Relaxed structures from a DFT study of these cases:
- an O vacancy with added F near the interface of amorphous Al2O3 on amorphous In3GaZn2O8
- an O vacancy near the interface of amorphous Al2O3 on amorphous In3GaZn2O8

They can include metastable forms and reference structures, such as a clean host or a free molecule. Learned potentials proposed many of the starting structures, and made any amorphous part.

A periodic cell (Al52FGa10In30O157Zn20, charge +1), relaxed in r2SCAN:
270
Lattice="11 0 0 0 11 0 0 0 26.1985" pbc="T T T"
O 0.34 10.067 0.219
O 7.546 9.477 0.255
In 8.237 3.521 0.423
O 5.541 7.159 0.618
In 2.56 3.748 0.653
Zn 6.948 0.24 0.83
Zn 3.607 0.339 0.788
O 9.229 5.188 1.016
Ga 5.732 5.273 1.056
In 3.471 7.457 1.114
In 9.399 9.109 1.097
O 5.985 3.195 1.163
O 1.322 7.731 1.17
O 3.857 5.22 1.426
In 0.095 6.029 1.438
Zn 0.05 2.435 1.639
O 9.184 2.243 1.729
O 3.275 9.674 1.748
O 3.295 2.042 1.918
Zn 1.34 9.716 1.97
O 1.039 3.994 2.283
O 5.85 0.118 2.44
O 9.444 7.496 2.427
O 0.863 0.798 2.567
O 8.851 10.527 2.582
Zn 8.458 5.735 2.722
In 5.334 2.127 2.806
O 6.526 5.638 2.763
O 3.944 7.263 3.179
Zn 4.12 5.189 3.425
Ga 10.327 0.107 3.509
Ga 2.339 1.547 3.474
Zn 8.87 2.737 3.552
O 0.567 6.524 3.639
O 0.239 9.448 3.64
In 4.286 9.463 3.579
O 7.162 1.974 3.955
O 9.438 4.516 4.026
Ga 10.188 7.746 4.14
O 4.704 3.528 4.218
O 6.155 8.93 4.216
In 7.263 10.706 4.159
O 3.547 0.379 4.28
In 0.643 4.447 4.332
Zn 2.315 7.131 4.299
O 10.044 1.505 4.623
In 6.407 6.894 4.577
O 2.653 5.299 4.835
O 1.765 2.585 4.886
O 8.533 7.137 5.033
O 2.954 8.722 5.233
Zn 1.184 9.494 5.373
In 6.315 2.882 5.643
O 8.826 10.164 5.596
O 6.839 5 5.693
O 10.838 8.117 5.922
O 6.336 0.498 5.997
Zn 4.301 0.51 6.051
In 8.948 5.016 6.068
In 3.15 3.886 6.18
O 0.095 4.844 6.331
O 5.182 6.966 6.303
In 9.145 1.047 6.481
Zn 1.173 1.587 6.51
O 4.514 2.379 6.626
O 8.144 2.965 6.758
In 8.854 8.42 6.865
O 1.225 10.658 6.858
Zn 0.384 6.578 7.07
In 3.883 8.272 7.14
Zn 5.859 5.489 7.328
O 10.627 1.896 7.566
O 4.286 10.321 7.63
O 2.11 2.854 7.719
O 9.356 6.45 7.672
O 1.78 7.773 7.879
In 6.412 10.779 8.017
O 4.171 4.729 8.084
O 7.17 8.773 8.058
Ga 0.921 9.484 8.208
O 8.335 0.574 8.396
In 3.976 2.569 8.705
O 10.168 9.192 8.819
O 5.931 1.735 8.919
In 7.775 2.783 8.856
O 6.83 4.831 8.931
In 0.372 3.034 9.076
Zn 8.634 5.617 9.26
O 4.357 8.063 9.273
O 9.445 3.865 9.708
Zn 2.293 7.517 9.81
O 1.785 9.685 9.84
In 3.911 10.147 9.858
O 3.211 1.124 10.025
In 6.553 8.205 9.979
In 4.847 5.201 10.051
In 9.268 0.073 10.159
O 6.024 10.256 10.243
O 1.827 3.726 10.375
O 8.511 7.212 10.439
Ga 10.163 8.069 10.353
O 10.805 1.4 10.451
O 0.542 6.928 10.628
Zn 1.438 0.446 10.672
O 4.625 3.259 10.736
Zn 5.957 1.681 10.923
O 7.947 1.676 10.894
O 3.21 6.297 11.041
O 6.023 6.486 11.186
Ga 2.981 2.711 11.547
O 9.851 9.526 11.548
In 9.28 2.93 11.829
In 1.44 5.308 11.794
O 3.691 9.531 11.995
Zn 7.895 6.368 12.142
O 2.079 1.255 12.338
In 4.463 7.484 12.271
O 10.848 4.036 12.425
O 7.989 4.524 12.642
O 6.228 8.619 12.596
Zn 5.498 10.38 12.648
O 5.288 1.252 12.688
O 2.842 4.04 12.836
Ga 9.906 8.957 13.319
O 10.001 1.419 13.352
O 8.657 7.578 13.524
Ga 0.828 1.389 13.629
In 2.447 9.46 13.649
O 0.604 8.366 13.753
O 0.979 5.653 14.044
O 3.41 7.531 14.001
Al 0.1 4.185 14.124
Ga 5.858 2.006 14.23
O 5.579 3.869 14.223
Al 7.344 4.208 14.229
Zn 3.74 4.454 14.377
O 7.658 2.461 14.544
In 7.072 8.565 14.497
O 1.296 10.913 14.611
O 6.347 10.496 14.663
O 0.986 2.835 14.754
O 9.355 9.901 14.86
F 9.614 4.409 15.022
Al 0.756 7.073 14.965
In 9.117 1.092 15.24
O 7.317 5.631 15.363
O 3.088 9.383 15.723
Al 3.637 7.628 15.843
O 4.035 5.76 15.892
O 10.24 7.25 15.883
O 5.651 7.653 15.897
O 5.229 1.554 15.958
Al 8.717 6.399 16.25
O 1.928 6.901 16.242
Al 6.141 0.056 16.306
O 3 3.528 16.304
Al 9.816 8.964 16.317
Al 1.847 10.515 16.295
Al 5.748 5.802 16.367
Al 1.235 2.633 16.531
O 8.144 8.188 16.645
O 10.385 2.082 16.686
Al 2.355 5.198 16.711
O 7.84 0.331 16.816
O 2.069 1.136 16.903
Al 4.516 2.852 16.98
O 0.64 4.319 17.032
O 0.301 9.728 16.961
O 5.729 4.154 17.214
Al 9.806 3.602 17.42
O 5.51 9.809 17.374
O 8.876 5.154 17.49
Al 6.494 8.23 17.486
O 8.052 2.862 17.825
O 6.625 6.382 17.929
O 3.893 7.738 17.867
Al 7.26 4.415 18.111
O 2.602 10.248 18.224
Al 7.914 1.21 18.362
Al 4.098 9.399 18.355
O 4.194 2.033 18.483
O 2.548 5.307 18.461
Al 2.531 1.131 18.746
Al 0.847 9.627 18.701
O 1.419 2.589 18.808
Al 2.724 6.968 18.959
Al 1.117 4.384 19.121
O 6.452 0.598 19.158
O 10.185 3.504 19.204
O 1.335 8.001 19.168
O 6.812 8.533 19.227
O 10.155 9.103 19.283
O 9.329 0.884 19.376
O 0.029 5.761 19.449
O 0.8 0.228 19.566
Al 10.878 1.863 19.556
Al 7.199 6.803 19.697
O 7.493 4.757 19.857
Al 10.664 7.447 19.919
Al 5.066 1.553 19.992
Al 9.425 5.049 19.983
O 8.914 6.822 20.016
O 4.523 9.371 20.141
Al 6.364 9.992 20.298
Al 9.47 10.357 20.282
O 3.336 0.892 20.428
O 3.419 6.794 20.566
O 1.823 4.328 20.918
O 5.911 6.398 20.863
O 5.912 2.845 20.975
O 7.957 10.213 21.071
O 0.425 1.922 21.288
Al 6.108 4.646 21.336
Al 4.812 7.774 21.317
O 5.559 0.375 21.392
Al 0.945 0.209 21.49
O 2.055 9.829 21.547
Al 3.777 10.485 21.503
O 0.132 7.44 21.634
O 9.822 4.654 21.654
Al 2.927 5.514 21.665
O 10.399 10.421 21.753
O 6.16 8.791 21.961
Al 1.353 3.111 22.113
O 4.345 4.581 22.211
Al 6.497 1.683 22.323
Al 1.679 8.173 22.406
Al 0.093 5.774 22.555
O 3.609 8.302 22.591
O 8.157 2.298 22.704
Al 7.534 9.586 22.669
O 7.161 4.867 22.834
O 1.872 6.324 22.823
O 2.745 2.426 23.019
Al 8.795 4.101 22.993
O 3.963 10.925 23.308
O 1.005 0.429 23.44
O 0.622 4.066 23.353
Al 4.125 3.41 23.528
O 8.953 8.909 23.488
Al 10.425 10.009 23.452
O 7.002 0.09 23.57
O 5.569 2.395 23.696
O 9.794 5.897 23.792
Al 2.636 0.872 23.898
O 0.718 8.814 23.874
O 4.97 6.439 24.06
Al 6.517 5.766 24.244
Al 4.11 7.908 24.224
Al 8.54 1.525 24.283
Al 9.211 7.387 24.442
Al 5.391 10.802 24.367
O 9.82 0.332 24.585
O 9.322 3.362 24.616
O 5.355 9.096 24.825
O 7.514 7.118 24.855
Al 0.049 3.86 24.987
O 3.988 3.392 25.309
Al 0.516 0.61 25.386
O 2.784 8.043 25.357
O 2.333 0.622 25.574
Al 5.667 2.587 25.604
O 6.562 4.605 25.58
Al 0.99 8.408 25.639
O 7.443 1.786 25.667
O 5.17 0.766 25.844
O 10.232 7.773 25.819
Al 6.517 8.217 25.843
O 0.443 2.338 25.876
O 1.002 4.964 25.981

A periodic cell (Al52FGa10In30O157Zn20, charge +1), relaxed in r2SCAN:
270
Lattice="11 0 0 0 11 0 0 0 26.1985" pbc="T T T"
O 0.364 10.122 0.199
In 8.306 3.486 0.314
O 7.529 9.437 0.264
In 2.537 3.766 0.599
O 5.58 7.099 0.609
Zn 6.885 0.192 0.832
Zn 3.551 0.386 0.765
O 9.256 5.176 0.986
Ga 5.741 5.215 1.055
In 3.505 7.45 1.097
In 9.397 9.149 1.12
O 5.959 3.169 1.166
O 1.357 7.769 1.185
O 3.858 5.21 1.421
In 0.109 6.067 1.422
Zn 0.043 2.502 1.572
O 9.18 2.262 1.723
O 3.285 9.713 1.725
O 3.3 2.08 1.904
Zn 1.346 9.749 1.944
O 1.035 4.033 2.275
O 9.432 7.505 2.436
O 5.855 0.117 2.477
O 0.862 0.85 2.548
O 8.849 10.56 2.592
Zn 8.461 5.727 2.67
In 5.321 2.135 2.828
O 6.532 5.621 2.775
O 3.997 7.292 3.157
Ga 2.342 1.583 3.442
Zn 4.135 5.211 3.405
Ga 10.337 0.168 3.489
Zn 8.873 2.78 3.53
In 4.333 9.525 3.528
O 0.59 6.568 3.637
O 0.233 9.493 3.613
O 7.164 2.011 3.957
O 9.447 4.555 4.026
Ga 10.195 7.773 4.129
O 4.708 3.559 4.25
In 7.29 10.74 4.174
O 3.607 0.463 4.26
In 0.653 4.493 4.319
Zn 2.356 7.172 4.261
O 6.168 8.973 4.261
O 10.031 1.543 4.629
In 6.424 6.925 4.558
O 2.671 5.343 4.829
O 1.779 2.625 4.854
O 8.545 7.179 5.052
O 3.006 8.779 5.175
Zn 1.218 9.516 5.314
O 8.845 10.205 5.611
In 6.366 2.922 5.659
O 6.86 5.032 5.702
O 10.868 8.162 5.901
Zn 4.345 0.562 6.041
O 6.41 0.574 6.036
In 3.206 3.875 6.1
In 8.971 5.083 6.058
O 0.114 4.875 6.339
O 5.223 7.018 6.315
Zn 1.21 1.589 6.437
In 9.121 1.084 6.494
O 4.571 2.415 6.661
O 8.193 3.025 6.81
O 1.38 10.682 6.79
In 8.885 8.472 6.862
Zn 0.434 6.63 7.037
In 3.937 8.372 7.088
Zn 5.878 5.526 7.322
O 10.693 1.77 7.556
O 4.334 10.404 7.639
O 2.135 2.883 7.661
O 9.402 6.513 7.666
O 1.851 7.853 7.813
O 4.213 4.763 8.113
O 7.206 8.86 8.057
Ga 0.971 9.559 8.149
In 6.446 10.875 8.059
O 8.361 0.666 8.48
In 3.975 2.641 8.72
O 10.217 9.282 8.748
In 7.814 2.857 8.916
O 6.894 4.888 8.938
O 5.94 1.838 8.996
In 0.378 3.029 8.969
Zn 8.695 5.687 9.248
O 4.394 8.167 9.275
O 9.558 3.96 9.727
Zn 2.427 7.648 9.725
O 1.831 9.775 9.793
In 3.957 10.24 9.878
In 4.95 5.231 10.041
In 6.608 8.298 9.967
O 3.233 1.204 10.079
O 6.062 10.335 10.249
In 9.251 0.205 10.289
O 1.873 3.667 10.286
Ga 10.193 8.187 10.268
O 0.603 7.048 10.411
O 8.569 7.298 10.414
O 10.828 1.503 10.473
Zn 1.435 0.49 10.665
O 4.608 3.354 10.841
Zn 5.996 1.77 10.992
O 7.993 1.853 10.957
O 3.259 6.33 10.983
O 6.083 6.566 11.142
In 1.407 5.373 11.337
Ga 2.991 2.701 11.565
O 9.954 9.565 11.565
In 9.419 3.102 11.9
O 3.657 9.527 12.029
Zn 7.938 6.435 12.106
In 4.54 7.558 12.21
O 1.997 1.324 12.353
O 10.986 4.368 12.496
O 7.981 4.573 12.531
O 6.256 8.692 12.618
O 5.175 1.312 12.679
Zn 5.443 10.433 12.804
O 2.633 4.122 12.893
O 9.923 1.441 13.286
Ga 9.944 8.882 13.33
O 8.65 7.563 13.518
Ga 0.721 1.192 13.643
In 2.378 9.212 13.623
O 0.59 8.028 13.718
Al 1.081 4.045 13.819
O 5.481 4.035 14.006
O 3.491 7.256 13.957
Al 7.282 4.282 14.11
Zn 3.834 5.096 14.094
Ga 5.694 2.173 14.197
O 7.526 2.545 14.48
O 1.185 10.675 14.517
In 7.095 8.575 14.563
O 6.282 10.502 14.645
O 0.978 2.62 14.747
O 9.393 9.902 14.799
F 9.469 4.673 14.891
O 1.32 5.362 14.875
In 8.983 1.148 15.189
Al 0.722 6.975 15.168
O 7.205 5.652 15.295
O 3.103 9.345 15.606
O 5.12 1.615 15.889
Al 8.88 5.944 15.924
O 10.131 7.21 15.912
Al 3.654 7.626 15.943
O 5.598 7.663 15.911
O 3.985 5.758 15.965
Al 1.795 10.41 16.249
Al 6.031 0.1 16.263
Al 9.71 8.949 16.315
O 2.85 3.481 16.389
Al 5.719 5.824 16.41
O 1.926 7.098 16.421
Al 1.157 2.581 16.562
Al 2.223 5.184 16.578
O 8.017 8.481 16.599
O 10.271 2.032 16.651
O 7.721 0.406 16.758
O 1.955 1.034 16.859
O 0.251 9.645 16.938
Al 4.399 2.883 16.972
O 5.679 4.142 17.198
O 0.481 4.219 17.166
O 8.795 5.046 17.427
O 5.437 9.855 17.366
Al 9.734 3.506 17.501
Al 6.479 8.274 17.476
O 7.972 2.807 17.904
O 6.597 6.39 17.936
O 3.925 7.744 17.896
Al 7.208 4.379 18.11
O 2.556 10.168 18.178
Al 7.859 1.147 18.366
O 4.144 1.952 18.435
O 2.456 5.289 18.37
Al 4.086 9.398 18.398
Al 2.467 1.05 18.703
Al 0.79 9.556 18.679
O 1.348 2.497 18.791
Al 2.676 6.933 18.876
Al 1.065 4.336 19.048
O 6.42 0.535 19.204
O 1.291 7.951 19.192
O 6.781 8.536 19.232
O 10.091 3.422 19.294
O 10.109 9.039 19.286
O 9.29 0.798 19.362
O 10.97 5.686 19.506
O 0.768 0.15 19.568
Al 10.832 1.795 19.579
Al 7.171 6.795 19.667
O 7.449 4.719 19.86
Al 10.628 7.389 19.935
Al 5.007 1.495 19.951
O 8.872 6.779 20.049
Al 9.374 5 20.054
O 4.501 9.348 20.169
Al 6.347 9.957 20.336
Al 9.439 10.288 20.293
O 3.309 0.816 20.394
O 3.41 6.753 20.488
O 1.832 4.253 20.845
O 5.895 6.378 20.85
O 5.848 2.815 20.922
O 7.938 10.17 21.117
O 0.407 1.862 21.297
Al 6.066 4.629 21.292
Al 4.78 7.735 21.278
O 5.515 0.342 21.431
Al 0.92 0.151 21.481
Al 3.748 10.438 21.525
Al 2.914 5.465 21.572
O 2.037 9.787 21.571
O 0.098 7.399 21.653
O 9.722 4.659 21.76
O 10.382 10.364 21.76
O 6.137 8.74 21.965
Al 1.37 3.066 22.069
O 4.327 4.553 22.173
Al 6.393 1.693 22.255
Al 1.669 8.119 22.398
Al 0.124 5.739 22.566
O 3.607 8.249 22.576
O 8.089 2.12 22.691
Al 7.537 9.464 22.685
O 7.117 4.756 22.805
O 1.906 6.286 22.753
Al 8.67 3.846 22.918
O 2.762 2.37 22.966
O 0.68 4.045 23.299
O 3.923 10.864 23.345
O 0.974 0.389 23.459
Al 4.106 3.393 23.504
O 8.979 8.832 23.5
Al 10.445 9.959 23.462
O 5.546 2.355 23.68
O 7.008 10.945 23.656
Al 2.607 0.858 23.896
O 0.732 8.767 23.883
O 10.147 5.933 24.026
O 4.998 6.379 24.066
Al 8.318 1.186 24.236
Al 6.54 5.692 24.228
Al 4.115 7.836 24.202
Al 5.352 10.721 24.39
Al 9.295 7.348 24.501
O 9.773 0.265 24.579
O 9.26 3.494 24.555
O 7.572 7.034 24.834
O 5.362 9.015 24.822
Al 10.956 4.103 24.895
O 3.986 3.388 25.283
Al 0.456 0.703 25.36
O 2.804 8.021 25.351
O 2.284 0.767 25.581
Al 5.656 2.577 25.603
O 6.563 4.532 25.566
O 7.42 1.733 25.661
Al 1.012 8.43 25.652
O 5.148 0.73 25.841
O 0.328 2.452 25.807
Al 6.551 8.143 25.818
O 10.241 7.83 25.899
O 1.042 5.03 25.972

A periodic cell (Al52FGa10In30O157Zn20, charge +1), relaxed in HSE06:
270
Lattice="11 0 0 0 11 0 0 0 26.1985" pbc="T T T"
O 0.359 10.109 0.193
In 8.309 3.493 0.308
O 7.519 9.433 0.263
In 2.565 3.775 0.615
O 5.565 7.119 0.595
Zn 6.868 0.183 0.822
Zn 3.554 0.381 0.757
Ga 5.749 5.242 1.049
O 9.261 5.165 1.001
In 3.498 7.459 1.085
In 9.374 9.125 1.116
O 5.97 3.179 1.154
O 1.349 7.741 1.155
O 3.873 5.216 1.417
In 0.11 6.045 1.4
Zn 0.053 2.481 1.56
O 9.185 2.275 1.71
O 3.28 9.708 1.729
O 3.31 2.072 1.909
Zn 1.34 9.732 1.931
O 1.046 4.018 2.265
O 9.443 7.499 2.427
O 5.855 0.13 2.48
O 0.866 0.843 2.552
O 8.855 10.532 2.595
Zn 8.467 5.72 2.682
In 5.345 2.142 2.806
O 6.528 5.655 2.773
O 3.969 7.297 3.135
Ga 2.353 1.564 3.443
Zn 4.149 5.202 3.404
Ga 10.343 0.145 3.478
Zn 8.882 2.746 3.528
In 4.312 9.505 3.533
O 0.596 6.548 3.615
O 0.246 9.481 3.612
O 7.163 1.995 3.962
O 9.448 4.529 4.024
Ga 10.212 7.759 4.112
O 4.723 3.535 4.232
O 6.155 8.971 4.237
In 7.286 10.729 4.175
O 3.575 0.419 4.278
In 0.658 4.486 4.298
Zn 2.36 7.143 4.261
O 10.018 1.5 4.627
In 6.448 6.937 4.575
O 1.781 2.613 4.845
O 2.687 5.312 4.83
O 8.553 7.171 5.035
O 3 8.751 5.187
Zn 1.222 9.507 5.327
In 6.365 2.923 5.642
O 8.82 10.198 5.631
O 6.871 5.026 5.699
O 10.864 8.146 5.883
Zn 4.372 0.555 6.036
O 6.418 0.562 6.043
In 8.979 5.056 6.044
In 3.185 3.839 6.099
O 0.116 4.886 6.292
O 5.237 7.015 6.313
Zn 1.188 1.593 6.441
In 9.109 1.072 6.498
O 4.582 2.419 6.652
O 8.158 3.003 6.812
In 8.9 8.451 6.846
O 1.304 10.681 6.805
Zn 0.424 6.622 7.026
In 3.94 8.355 7.083
Zn 5.876 5.505 7.315
O 10.647 1.902 7.486
O 9.386 6.479 7.645
O 4.353 10.38 7.63
O 2.15 2.853 7.678
O 1.853 7.836 7.804
O 7.217 8.846 8.015
O 4.222 4.738 8.123
In 6.469 10.86 8.054
Ga 0.97 9.528 8.154
O 8.377 0.654 8.505
In 3.997 2.619 8.712
O 10.227 9.224 8.734
In 7.818 2.845 8.912
O 6.889 4.87 8.948
O 5.953 1.818 9.013
In 0.375 2.981 8.998
Zn 8.697 5.663 9.244
O 4.389 8.147 9.245
O 9.551 3.929 9.75
Zn 2.413 7.643 9.723
O 1.863 9.749 9.777
In 6.589 8.251 9.883
In 3.98 10.222 9.856
In 4.936 5.225 10.039
O 3.264 1.186 10.075
O 6.073 10.267 10.219
In 9.231 0.219 10.337
O 1.842 3.674 10.294
Ga 10.172 8.177 10.271
O 10.864 1.419 10.412
O 0.587 7.046 10.437
O 8.552 7.283 10.403
Zn 1.481 0.454 10.675
O 4.588 3.357 10.839
Zn 5.991 1.797 11.008
O 8.002 1.867 10.977
O 3.248 6.326 10.98
O 6.051 6.59 11.113
In 1.394 5.377 11.343
Ga 2.966 2.723 11.553
O 9.92 9.557 11.566
In 9.377 3.146 11.94
O 3.635 9.521 12.039
Zn 7.898 6.48 12.118
In 4.516 7.562 12.204
O 1.996 1.347 12.345
O 10.981 4.367 12.503
O 7.958 4.61 12.559
O 5.22 1.302 12.698
O 6.204 8.661 12.693
Zn 5.424 10.418 12.845
O 2.618 4.141 12.89
O 9.938 1.475 13.293
Ga 9.932 8.892 13.345
O 8.627 7.596 13.535
Ga 0.736 1.209 13.649
In 2.378 9.195 13.645
O 0.58 8.043 13.739
Al 1.076 4.055 13.826
O 5.481 4.031 14.029
O 3.489 7.252 13.96
Al 7.274 4.297 14.138
Zn 3.826 5.089 14.115
Ga 5.711 2.172 14.215
O 7.54 2.559 14.485
O 1.214 10.69 14.512
In 7.071 8.577 14.595
O 6.29 10.509 14.675
O 0.994 2.631 14.755
O 9.412 9.93 14.809
F 9.451 4.698 14.903
O 1.314 5.37 14.884
In 8.993 1.17 15.196
Al 0.716 6.981 15.183
O 7.196 5.66 15.323
O 3.095 9.337 15.617
O 5.136 1.627 15.908
Al 8.87 5.961 15.944
O 10.124 7.222 15.92
O 5.593 7.663 15.936
O 3.983 5.761 15.981
Al 3.647 7.622 15.957
Al 6.046 0.112 16.287
Al 9.71 8.963 16.314
Al 1.797 10.417 16.251
O 2.856 3.488 16.401
Al 5.712 5.831 16.436
O 1.921 7.093 16.432
O 10.272 2.054 16.645
Al 1.163 2.59 16.572
Al 2.217 5.187 16.593
O 8.016 8.493 16.602
O 7.735 0.43 16.765
O 1.954 1.04 16.865
O 0.254 9.65 16.938
Al 4.404 2.892 16.986
O 0.49 4.227 17.173
O 5.681 4.151 17.221
O 8.805 5.058 17.441
O 5.444 9.86 17.378
Al 9.743 3.518 17.511
Al 6.48 8.277 17.489
O 7.984 2.826 17.917
O 6.605 6.395 17.949
O 3.919 7.749 17.904
Al 7.216 4.394 18.12
O 2.558 10.177 18.178
Al 7.868 1.167 18.373
O 4.146 1.958 18.443
O 2.454 5.296 18.38
Al 4.085 9.402 18.397
Al 2.471 1.056 18.705
Al 0.794 9.562 18.678
O 1.352 2.501 18.79
Al 2.673 6.938 18.883
Al 1.064 4.342 19.055
O 6.427 0.551 19.201
O 1.293 7.96 19.195
O 6.776 8.535 19.24
O 10.107 3.432 19.298
O 10.116 9.046 19.284
O 9.301 0.81 19.359
O 10.974 5.695 19.509
O 0.771 0.154 19.568
Al 10.842 1.801 19.58
Al 7.175 6.797 19.679
O 7.452 4.733 19.869
Al 10.632 7.396 19.935
Al 5.012 1.502 19.956
O 8.877 6.786 20.046
Al 9.379 5.011 20.053
O 4.502 9.358 20.166
Al 6.347 9.967 20.332
Al 9.448 10.299 20.284
O 3.313 0.821 20.393
O 3.416 6.756 20.49
O 1.839 4.26 20.848
O 5.848 2.827 20.929
O 5.901 6.386 20.864
O 7.943 10.18 21.1
O 0.421 1.865 21.294
Al 6.069 4.637 21.306
Al 4.783 7.746 21.276
O 5.522 0.356 21.424
Al 0.925 0.153 21.478
Al 3.75 10.445 21.516
Al 2.916 5.473 21.577
O 0.104 7.406 21.648
O 2.042 9.793 21.571
O 9.725 4.662 21.753
O 10.383 10.373 21.752
O 6.136 8.764 21.955
Al 1.374 3.074 22.066
O 4.327 4.56 22.187
Al 6.401 1.704 22.257
Al 1.667 8.123 22.393
Al 0.117 5.747 22.567
O 3.605 8.254 22.569
O 8.091 2.147 22.693
Al 7.536 9.489 22.67
O 7.12 4.769 22.817
O 1.9 6.292 22.751
Al 8.681 3.874 22.929
O 2.758 2.381 22.976
O 0.673 4.048 23.293
O 3.928 10.879 23.328
Al 10.438 9.959 23.449
O 0.977 0.39 23.45
Al 4.108 3.393 23.508
O 8.968 8.847 23.483
O 7.012 10.97 23.638
O 5.545 2.355 23.681
Al 2.607 0.858 23.885
O 0.724 8.77 23.875
O 10.107 5.947 23.992
O 5.002 6.405 24.067
Al 8.33 1.211 24.229
Al 6.538 5.71 24.23
Al 4.113 7.856 24.197
Al 5.357 10.745 24.369
Al 9.284 7.365 24.48
O 9.774 0.267 24.561
O 9.274 3.482 24.559
O 7.565 7.056 24.824
O 5.36 9.041 24.806
Al 10.983 4.028 24.898
Al 0.463 0.672 25.343
O 3.994 3.387 25.287
O 2.802 8.033 25.346
O 2.289 0.736 25.566
Al 5.662 2.577 25.6
O 6.574 4.561 25.576
Al 1 8.431 25.641
O 7.422 1.746 25.651
O 5.155 0.733 25.834
O 0.333 2.41 25.795
Al 6.537 8.155 25.799
O 10.226 7.84 25.88
O 1.04 4.981 25.97
